Relaxed crystal structures

Ba2Ge3O8 (C2/m), relaxed in r2SCAN:
{"group": "C2/m", "cell": {"a": 12.544, "b": 6.035, "c": 5.014, "beta": 109.39}, "sites": [["Ba", "4i", 0.28, 0, 0.8272], ["Ge", "2a", 0, 0, 0], ["Ge", "4h", 0, 0.2632, 0.5], ["O", "4i", 0.0896, 0, 0.3917], ["O", "4i", 0.4033, 0, 0.5171], ["O", "8j", 0.0823, 0.2166, 0.8761]]}
